Relaxed surfaces of Bi2TeS5 (Cmcm)

Miller indices refer to the conventional cell with roughly a = 5.5 Å, b = 14.3 Å, c = 12.9 Å. A slab's termination, or an adsorbate's site, needn't be the most stable one. Unless it was free, the lattice is the bulk crystal's, which may come from another functional.

A (010) slab with O added as an adsorbate (4 Bi, 1 O, 10 S and 2 Te atoms), relaxed in RPBE with the first 8 atoms held:
17
Lattice="5.6058 0 0 0 13.0203 0 0 0 20.2155" pbc="T T F"
S 0 1.491 5.993
S 0 5.019 5.993
Te 0 3.255 7.567
Bi 0 7.35 7.652
Bi 0 12.181 7.652
S 2.803 7.253 8.014
S 2.803 12.277 8.014
S 2.803 3.255 8.425
S 0.099 9.851 9.348
S 5.577 0.719 9.718
S 0.021 5.896 9.781
Bi 2.751 5.577 10.002
Bi 2.684 0.772 10.074
Te 2.388 9.873 10.439
O 2.789 6.946 11.926
S 2.313 11.721 11.903
S 2.11 8.328 12.34

A (010) slab with O added as an adsorbate (4 Bi, 1 O, 10 S and 2 Te atoms), relaxed in RPBE with the first 8 atoms held:
17
Lattice="5.6058 0 0 0 13.0203 0 0 0 20.2155" pbc="T T F"
S 0 1.491 5.993
S 0 5.019 5.993
Te 0 3.255 7.567
Bi 0 7.35 7.652
Bi 0 12.181 7.652
S 2.803 7.253 8.014
S 2.803 12.277 8.014
S 2.803 3.255 8.425
S 0.115 9.752 9.427
S 5.582 5.82 9.729
S 5.588 0.632 9.771
Bi 2.754 5.612 9.991
Bi 2.633 0.619 10.186
Te 2.4 9.623 10.351
S 2.359 7.846 11.859
S 2.144 11.577 12.182
O 0.719 11.79 12.649

A (010) slab with O added as an adsorbate (4 Bi, 1 O, 10 S and 2 Te atoms), relaxed in RPBE with the first 8 atoms held:
17
Lattice="5.6058 0 0 0 13.0203 0 0 0 20.2155" pbc="T T F"
S 0 1.491 5.993
S 0 5.019 5.993
Te 0 3.255 7.567
Bi 0 7.35 7.652
Bi 0 12.181 7.652
S 2.803 7.253 8.014
S 2.803 12.277 8.014
S 2.803 3.255 8.425
S 5.511 9.855 9.412
S 0.025 0.72 9.718
S 5.592 5.876 9.759
O 2.82 3.743 9.961
Bi 2.883 0.847 10.066
Te 3.174 9.979 10.306
Bi 2.939 6.167 10.373
S 3.156 11.797 11.834
S 3.298 8.342 12.024

A (010) slab with O added as an adsorbate (4 Bi, 1 O, 10 S and 2 Te atoms), relaxed in RPBE with the first 8 atoms held:
17
Lattice="5.6058 0 0 0 13.0203 0 0 0 20.2155" pbc="T T F"
S 0 1.491 5.993
S 0 5.019 5.993
Te 0 3.255 7.567
Bi 0 7.35 7.652
Bi 0 12.181 7.652
S 2.803 7.253 8.014
S 2.803 12.277 8.014
S 2.803 3.255 8.425
S 0.276 9.767 9.343
S 5.581 0.637 9.765
S 5.584 5.871 9.762
Bi 2.73 0.734 10.099
Bi 2.734 5.771 10.092
Te 2.976 9.771 10.512
O 5.101 9.788 10.789
S 2.58 7.939 11.938
S 2.564 11.6 11.941

A (010) slab with CO added as an adsorbate (4 Bi, 1 C, 1 O, 10 S and 2 Te atoms), relaxed in RPBE with the first 8 atoms held:
18
Lattice="5.6058 0 0 0 13.0203 0 0 0 20.2155" pbc="T T F"
S 0 1.491 5.993
S 0 5.019 5.993
Te 0 3.255 7.567
Bi 0 7.35 7.652
Bi 0 12.181 7.652
S 2.803 7.253 8.014
S 2.803 12.277 8.014
S 2.803 3.255 8.425
S 0.135 9.766 9.361
S 5.588 5.844 9.749
S 5.587 0.667 9.751
Bi 2.734 0.762 10.082
Bi 2.731 5.76 10.086
Te 2.517 9.771 10.26
S 2.493 7.978 11.817
S 2.488 11.558 11.818
C 3.457 2.062 13.773
O 3.788 1.982 14.859

A (010) slab (8 Bi, 20 S and 4 Te atoms), relaxed in RPBE with the first 16 atoms held:
32
Lattice="5.5023 0 0 0 12.6904 0 0 0 27.0234" pbc="T T F"
S 0 9.518 10.578
S 0 0.805 10.902
S 0 5.54 10.902
Bi 2.751 0.847 11.199
Bi 2.751 5.498 11.199
Te 2.751 9.518 11.182
S 2.751 7.782 12.818
S 2.751 11.254 12.818
S 2.751 1.437 14.205
S 2.751 4.909 14.205
Te 2.751 3.173 15.841
Bi 2.751 7.193 15.824
Bi 2.751 11.843 15.824
S 0 7.151 16.121
S 0 11.885 16.121
S 0 3.173 16.445
S 0 1.395 7.014
S 0 4.95 7.014
Te 0 3.173 8.565
Bi 0 7.088 8.851
Bi 0 11.947 8.851
S 2.751 7.145 9.151
S 2.751 11.89 9.151
S 2.751 3.173 9.463
S 2.751 9.518 17.561
S 2.751 0.8 17.873
S 2.751 5.545 17.873
Bi 0 0.743 18.173
Bi 0 5.602 18.173
Te 0 9.518 18.459
S 0 7.741 20.01
S 0 11.295 20.01

A (010) slab (8 Bi, 20 S and 4 Te atoms), relaxed in RPBE with the first 23 atoms held:
32
Lattice="5.5023 0 0 0 12.6904 0 0 0 27.0234" pbc="T T F"
S 0 1.395 5.764
S 0 4.95 5.764
Te 0 3.173 7.315
Bi 0 7.088 7.601
Bi 0 11.947 7.601
S 2.751 7.145 7.901
S 2.751 11.89 7.901
S 2.751 3.173 8.213
S 0 9.518 9.328
S 0 0.805 9.652
S 0 5.54 9.652
Bi 2.751 0.847 9.949
Bi 2.751 5.498 9.949
Te 2.751 9.518 9.932
S 2.751 7.782 11.568
S 2.751 11.254 11.568
S 2.751 1.437 12.955
S 2.751 4.909 12.955
Te 2.751 3.173 14.591
Bi 2.751 7.193 14.574
Bi 2.751 11.843 14.574
S 0 7.151 14.871
S 0 11.885 14.871
S 0 3.173 15.346
S 2.751 9.518 16.315
S 2.751 0.792 16.625
S 2.751 5.553 16.625
Bi 0 0.711 16.957
Bi 0 5.634 16.957
Te 0 9.518 17.219
S 0 7.759 18.789
S 0 11.276 18.789

A (010) slab with C added as an adsorbate (8 Bi, 1 C, 20 S and 4 Te atoms), relaxed in RPBE with the first 23 atoms held:
33
Lattice="5.5023 0 0 0 12.6904 0 0 0 27.0234" pbc="T T F"
S 0 1.395 5.764
S 0 4.95 5.764
Te 0 3.173 7.315
Bi 0 7.088 7.601
Bi 0 11.947 7.601
S 2.751 7.145 7.901
S 2.751 11.89 7.901
S 2.751 3.173 8.213
S 0 9.518 9.328
S 0 0.805 9.652
S 0 5.54 9.652
Bi 2.751 0.847 9.949
Bi 2.751 5.498 9.949
Te 2.751 9.518 9.932
S 2.751 7.782 11.568
S 2.751 11.254 11.568
S 2.751 1.437 12.955
S 2.751 4.909 12.955
Te 2.751 3.173 14.591
Bi 2.751 7.193 14.574
Bi 2.751 11.843 14.574
S 0 7.151 14.871
S 0 11.885 14.871
S 0.002 2.992 15.39
S 2.821 9.477 16.517
S 2.745 0.758 16.674
S 2.742 5.519 16.656
C 0.004 3.209 16.975
Bi 5.435 5.726 17.15
Bi 5.392 0.465 17.228
Te 5.161 9.431 17.235
S 5.181 7.719 18.926
S 5.165 11.134 18.94

A (010) slab with C added as an adsorbate (8 Bi, 1 C, 20 S and 4 Te atoms, net moment 0.7 μB), relaxed in RPBE with the first 23 atoms held:
33
Lattice="5.5023 0 0 0 12.6904 0 0 0 27.0234" pbc="T T F"
S 0 1.395 5.764
S 0 4.95 5.764
Te 0 3.173 7.315
Bi 0 7.088 7.601
Bi 0 11.947 7.601
S 2.751 7.145 7.901
S 2.751 11.89 7.901
S 2.751 3.173 8.213
S 0 9.518 9.328
S 0 0.805 9.652
S 0 5.54 9.652
Bi 2.751 0.847 9.949
Bi 2.751 5.498 9.949
Te 2.751 9.518 9.932
S 2.751 7.782 11.568
S 2.751 11.254 11.568
S 2.751 1.437 12.955
S 2.751 4.909 12.955
Te 2.751 3.173 14.591
Bi 2.751 7.193 14.574
Bi 2.751 11.843 14.574
S 0 7.151 14.871
S 0 11.885 14.871
S 5.136 3.172 15.278
S 3.088 9.52 16.434
S 2.66 0.738 16.704
S 2.663 5.607 16.705
Bi 5.366 0.638 17.03
Bi 5.372 5.702 17.027
Te 0.214 9.516 17.686
C 2.337 9.541 17.906
S 5.247 7.608 19.044
S 5.213 11.42 19.039

A (010) slab with C added as an adsorbate (8 Bi, 1 C, 20 S and 4 Te atoms), relaxed in RPBE with the first 23 atoms held:
33
Lattice="5.5023 0 0 0 12.6904 0 0 0 27.0234" pbc="T T F"
S 0 1.395 5.764
S 0 4.95 5.764
Te 0 3.173 7.315
Bi 0 7.088 7.601
Bi 0 11.947 7.601
S 2.751 7.145 7.901
S 2.751 11.89 7.901
S 2.751 3.173 8.213
S 0 9.518 9.328
S 0 0.805 9.652
S 0 5.54 9.652
Bi 2.751 0.847 9.949
Bi 2.751 5.498 9.949
Te 2.751 9.518 9.932
S 2.751 7.782 11.568
S 2.751 11.254 11.568
S 2.751 1.437 12.955
S 2.751 4.909 12.955
Te 2.751 3.173 14.591
Bi 2.751 7.193 14.574
Bi 2.751 11.843 14.574
S 0 7.151 14.871
S 0 11.885 14.871
S 0.24 3.092 15.201
S 2.706 9.655 16.471
S 2.827 0.774 16.747
S 2.763 5.585 16.702
Bi 0.142 0.945 16.768
Bi 0.135 5.915 17.237
Te 0.481 10.045 17.384
C 0.514 7.229 19.185
S 0.818 8.868 19.574
S 0.52 5.983 20.277

A (010) slab with C added as an adsorbate (8 Bi, 1 C, 20 S and 4 Te atoms), relaxed in RPBE with the first 23 atoms held:
33
Lattice="5.5023 0 0 0 12.6904 0 0 0 27.0234" pbc="T T F"
S 0 1.395 5.764
S 0 4.95 5.764
Te 0 3.173 7.315
Bi 0 7.088 7.601
Bi 0 11.947 7.601
S 2.751 7.145 7.901
S 2.751 11.89 7.901
S 2.751 3.173 8.213
S 0 9.518 9.328
S 0 0.805 9.652
S 0 5.54 9.652
Bi 2.751 0.847 9.949
Bi 2.751 5.498 9.949
Te 2.751 9.518 9.932
S 2.751 7.782 11.568
S 2.751 11.254 11.568
S 2.751 1.437 12.955
S 2.751 4.909 12.955
Te 2.751 3.173 14.591
Bi 2.751 7.193 14.574
Bi 2.751 11.843 14.574
S 0 7.151 14.871
S 0 11.885 14.871
S 0.328 3.156 15.254
S 2.74 9.486 16.36
S 2.799 5.523 16.676
Bi 4.679 0.666 16.809
Bi 0.008 5.621 16.975
Te 5.082 9.527 17.185
S 4.781 11.391 18.679
S 5.182 7.766 18.777
C 5.438 2.629 19.016
S 0.939 2.397 20.18

A (010) slab with C added as an adsorbate (8 Bi, 1 C, 20 S and 4 Te atoms), relaxed in RPBE with the first 23 atoms held:
33
Lattice="5.5023 0 0 0 12.6904 0 0 0 27.0234" pbc="T T F"
S 0 1.395 5.764
S 0 4.95 5.764
Te 0 3.173 7.315
Bi 0 7.088 7.601
Bi 0 11.947 7.601
S 2.751 7.145 7.901
S 2.751 11.89 7.901
S 2.751 3.173 8.213
S 0 9.518 9.328
S 0 0.805 9.652
S 0 5.54 9.652
Bi 2.751 0.847 9.949
Bi 2.751 5.498 9.949
Te 2.751 9.518 9.932
S 2.751 7.782 11.568
S 2.751 11.254 11.568
S 2.751 1.437 12.955
S 2.751 4.909 12.955
Te 2.751 3.173 14.591
Bi 2.751 7.193 14.574
Bi 2.751 11.843 14.574
S 0 7.151 14.871
S 0 11.885 14.871
S 5.092 3.078 15.272
S 2.732 9.493 16.369
S 2.673 5.544 16.681
Bi 4.604 0.667 16.823
Bi 5.363 5.711 17.031
Te 5.062 9.562 17.226
S 5.097 7.739 18.801
S 4.801 11.328 18.77
C 5.221 2.38 19.199
S 0.847 2.292 20.262

A (010) slab (8 Bi, 20 S and 4 Te atoms), relaxed in RPBE with the first 23 atoms held:
32
Lattice="5.5023 0 0 0 12.6904 0 0 0 27.0234" pbc="T T F"
S 0 1.395 5.764
S 0 4.95 5.764
Te 0 3.173 7.315
Bi 0 7.088 7.601
Bi 0 11.947 7.601
S 2.751 7.145 7.901
S 2.751 11.89 7.901
S 2.751 3.173 8.213
S 0 9.518 9.328
S 0 0.805 9.652
S 0 5.54 9.652
Bi 2.751 0.847 9.949
Bi 2.751 5.498 9.949
Te 2.751 9.518 9.932
S 2.751 7.782 11.568
S 2.751 11.254 11.568
S 2.751 1.437 12.955
S 2.751 4.909 12.955
Te 2.751 3.173 14.591
Bi 2.751 7.193 14.574
Bi 2.751 11.843 14.574
S 0 7.151 14.871
S 0 11.885 14.871
S 5.17 3.173 15.229
S 2.813 9.517 16.401
S 2.681 0.784 16.697
S 2.681 5.562 16.697
Bi 5.386 0.686 16.981
Bi 5.386 5.656 16.979
Te 5.204 9.515 17.199
S 5.172 7.736 18.78
S 5.173 11.296 18.778

A (010) slab with N added as an adsorbate (8 Bi, 1 N, 20 S and 4 Te atoms, net moment 1 μB), relaxed in RPBE with the first 23 atoms held:
33
Lattice="5.5023 0 0 0 12.6904 0 0 0 27.0234" pbc="T T F"
S 0 1.395 5.764
S 0 4.95 5.764
Te 0 3.173 7.315
Bi 0 7.088 7.601
Bi 0 11.947 7.601
S 2.751 7.145 7.901
S 2.751 11.89 7.901
S 2.751 3.173 8.213
S 0 9.518 9.328
S 0 0.805 9.652
S 0 5.54 9.652
Bi 2.751 0.847 9.949
Bi 2.751 5.498 9.949
Te 2.751 9.518 9.932
S 2.751 7.782 11.568
S 2.751 11.254 11.568
S 2.751 1.437 12.955
S 2.751 4.909 12.955
Te 2.751 3.173 14.591
Bi 2.751 7.193 14.574
Bi 2.751 11.843 14.574
S 0 7.151 14.871
S 0 11.885 14.871
S 0.29 3.239 15.077
S 2.793 9.466 16.476
S 2.791 0.785 16.7
S 2.782 5.517 16.673
Bi 0.085 0.949 16.852
Bi 5.501 5.653 16.972
Te 5.118 9.448 17.288
S 5.194 7.64 18.819
N 0.14 12.553 18.959
S 5.008 11.193 19.354

A (010) slab with N added as an adsorbate (8 Bi, 1 N, 20 S and 4 Te atoms, net moment 1 μB), relaxed in RPBE with the first 23 atoms held:
33
Lattice="5.5023 0 0 0 12.6904 0 0 0 27.0234" pbc="T T F"
S 0 1.395 5.764
S 0 4.95 5.764
Te 0 3.173 7.315
Bi 0 7.088 7.601
Bi 0 11.947 7.601
S 2.751 7.145 7.901
S 2.751 11.89 7.901
S 2.751 3.173 8.213
S 0 9.518 9.328
S 0 0.805 9.652
S 0 5.54 9.652
Bi 2.751 0.847 9.949
Bi 2.751 5.498 9.949
Te 2.751 9.518 9.932
S 2.751 7.782 11.568
S 2.751 11.254 11.568
S 2.751 1.437 12.955
S 2.751 4.909 12.955
Te 2.751 3.173 14.591
Bi 2.751 7.193 14.574
Bi 2.751 11.843 14.574
S 0 7.151 14.871
S 0 11.885 14.871
S 5.215 3.144 15.199
S 2.799 9.572 16.442
S 2.706 0.76 16.742
S 2.712 5.545 16.67
Bi 5.388 0.93 16.79
Bi 5.409 5.872 17.113
Te 5.124 9.712 17.255
S 5.139 7.884 18.813
S 4.916 11.857 19.533
N 0.643 12.037 20.397

A (010) slab with N added as an adsorbate (8 Bi, 1 N, 20 S and 4 Te atoms, net moment 1 μB), relaxed in RPBE with the first 23 atoms held:
33
Lattice="5.5023 0 0 0 12.6904 0 0 0 27.0234" pbc="T T F"
S 0 1.395 5.764
S 0 4.95 5.764
Te 0 3.173 7.315
Bi 0 7.088 7.601
Bi 0 11.947 7.601
S 2.751 7.145 7.901
S 2.751 11.89 7.901
S 2.751 3.173 8.213
S 0 9.518 9.328
S 0 0.805 9.652
S 0 5.54 9.652
Bi 2.751 0.847 9.949
Bi 2.751 5.498 9.949
Te 2.751 9.518 9.932
S 2.751 7.782 11.568
S 2.751 11.254 11.568
S 2.751 1.437 12.955
S 2.751 4.909 12.955
Te 2.751 3.173 14.591
Bi 2.751 7.193 14.574
Bi 2.751 11.843 14.574
S 0 7.151 14.871
S 0 11.885 14.871
S 0.356 3.158 15.252
S 2.461 9.443 16.587
S 2.88 0.805 16.658
Bi 0.217 0.919 16.827
S 2.785 5.772 16.812
Bi 0.366 6.674 17.406
N 1.13 8.922 17.352
Te 5.257 10.067 18.655
S 1.047 11.876 19.314
S 5.374 8.246 20.084

A (010) slab with N added as an adsorbate (8 Bi, 1 N, 20 S and 4 Te atoms, net moment 1 μB), relaxed in RPBE with the first 23 atoms held:
33
Lattice="5.5023 0 0 0 12.6904 0 0 0 27.0234" pbc="T T F"
S 0 1.395 5.764
S 0 4.95 5.764
Te 0 3.173 7.315
Bi 0 7.088 7.601
Bi 0 11.947 7.601
S 2.751 7.145 7.901
S 2.751 11.89 7.901
S 2.751 3.173 8.213
S 0 9.518 9.328
S 0 0.805 9.652
S 0 5.54 9.652
Bi 2.751 0.847 9.949
Bi 2.751 5.498 9.949
Te 2.751 9.518 9.932
S 2.751 7.782 11.568
S 2.751 11.254 11.568
S 2.751 1.437 12.955
S 2.751 4.909 12.955
Te 2.751 3.173 14.591
Bi 2.751 7.193 14.574
Bi 2.751 11.843 14.574
S 0 7.151 14.871
S 0 11.885 14.871
S 0 3.17 15.221
S 2.751 9.521 16.469
S 2.751 0.822 16.665
S 2.751 5.525 16.663
N 0 3.208 16.802
Bi 0 0.604 17.121
Bi 5.502 5.759 17.133
Te 5.501 9.525 17.173
S 5.502 11.23 18.849
S 5.501 7.839 18.865

A (010) slab (8 Bi, 20 S and 4 Te atoms), relaxed in RPBE with the first 23 atoms held:
32
Lattice="5.5023 0 0 0 12.6904 0 0 0 27.0234" pbc="T T F"
S 0 1.395 5.764
S 0 4.95 5.764
Te 0 3.173 7.315
Bi 0 7.088 7.601
Bi 0 11.947 7.601
S 2.751 7.145 7.901
S 2.751 11.89 7.901
S 2.751 3.173 8.213
S 0 9.518 9.328
S 0 0.805 9.652
S 0 5.54 9.652
Bi 2.751 0.847 9.949
Bi 2.751 5.498 9.949
Te 2.751 9.518 9.932
S 2.751 7.782 11.568
S 2.751 11.254 11.568
S 2.751 1.437 12.955
S 2.751 4.909 12.955
Te 2.751 3.173 14.591
Bi 2.751 7.193 14.574
Bi 2.751 11.843 14.574
S 0 7.151 14.871
S 0 11.885 14.871
S 0.308 3.171 15.21
S 2.861 9.52 16.42
S 2.792 0.788 16.694
S 2.791 5.557 16.693
Bi 0.032 0.701 16.97
Bi 0.024 5.667 16.987
Te 5.29 9.526 17.178
S 5.323 7.751 18.767
S 5.324 11.298 18.763
